Relaxed surfaces of CaThGe3O9 (R-3)

Miller indices refer to the conventional cell with roughly a = 5.1 Å, c = 44.4 Å. A slab's termination, or an adsorbate's site, needn't be the most stable one. Unless it was free, the lattice is the bulk crystal's, which may come from another functional.

A (10-11) slab (6 Ca, 18 Ge, 54 O and 6 Th atoms), relaxed in r2SCAN:
84
Lattice="5.0321 0 0 -2.516 15.1449 0 0 0 28.9598" pbc="T T F"
O 1.653 5.238 7.185
O 4.221 3.686 8.222
Ge 2.752 4.597 8.278
O 1.275 0.791 8.431
Ca 0.321 6.357 8.629
O 0.671 8.684 8.723
O 1.267 13.78 8.65
O -1.524 11.019 9.002
Ge 0.021 14.916 9.023
O 3.159 6.032 9.387
Ge -0.245 9.95 9.466
O 1.891 3.856 9.722
Th 0.136 2.336 9.812
O 3.303 0.955 10.179
Th 2.432 12.594 10.318
O -0.718 14.021 10.438
Ca 2.166 8.215 10.54
O 0.78 10.977 10.569
O -0.809 9.077 10.934
Ge 2.597 5.084 11.031
O 1.047 6.184 10.994
O 4.184 4.059 11.229
O 1.005 1.166 11.703
Ge 2.558 0.077 11.751
O 1.615 14.188 11.91
O 3.518 6.289 12.063
Ge -0.076 10.223 12.239
O -1.616 11.392 12.178
O 1.634 4.229 12.403
Ge 0.047 5.314 12.396
O 1.502 9.239 12.519
O 3.505 1.276 12.806
Ge 0.036 0.24 13.071
O -0.898 14.35 13.096
O 0.868 11.477 13.321
O -1.055 9.402 13.555
Ge 2.473 10.537 13.619
Ca 2.543 7.475 13.654
O 0.582 6.44 13.801
O -0.609 4.301 13.98
Th 2.514 2.926 14.129
O 0.659 1.468 14.368
O 1.857 14.513 14.591
Th 0.002 13.055 14.831
O -1.907 11.68 14.98
O 1.934 9.541 15.158
Ge 0.043 5.444 15.341
Ca -0.027 8.506 15.306
O 3.571 6.579 15.405
O 1.648 4.504 15.639
Ge -0.036 0.596 15.889
O 3.414 1.631 15.864
O -0.989 14.705 16.154
O 1.014 6.741 16.441
Ge 2.469 10.666 16.564
O 0.882 11.752 16.556
Ge 2.592 5.758 16.721
O 4.132 4.589 16.782
O -1.002 9.692 16.897
O 0.901 1.793 17.05
Ge 2.474 0.759 17.209
O 1.511 14.815 17.257
O -1.668 11.922 17.731
Ge -0.081 10.897 17.929
O 3.325 6.904 18.026
O 1.47 9.797 17.966
O 1.736 5.004 18.39
Ca 0.35 7.766 18.42
O 3.235 1.96 18.521
Th 0.084 3.387 18.642
O -0.787 15.026 18.781
Th 2.38 13.645 19.148
O 0.625 12.125 19.237
Ge 2.761 6.031 19.494
O -0.643 9.949 19.573
Ge 2.495 1.065 19.937
O 4.04 4.962 19.958
O 1.845 7.297 20.237
O 1.249 2.201 20.31
Ca 2.195 9.624 20.331
O 3.757 0.045 20.529
Ge -0.236 11.383 20.682
O -1.705 12.294 20.738
O 0.863 10.743 21.775
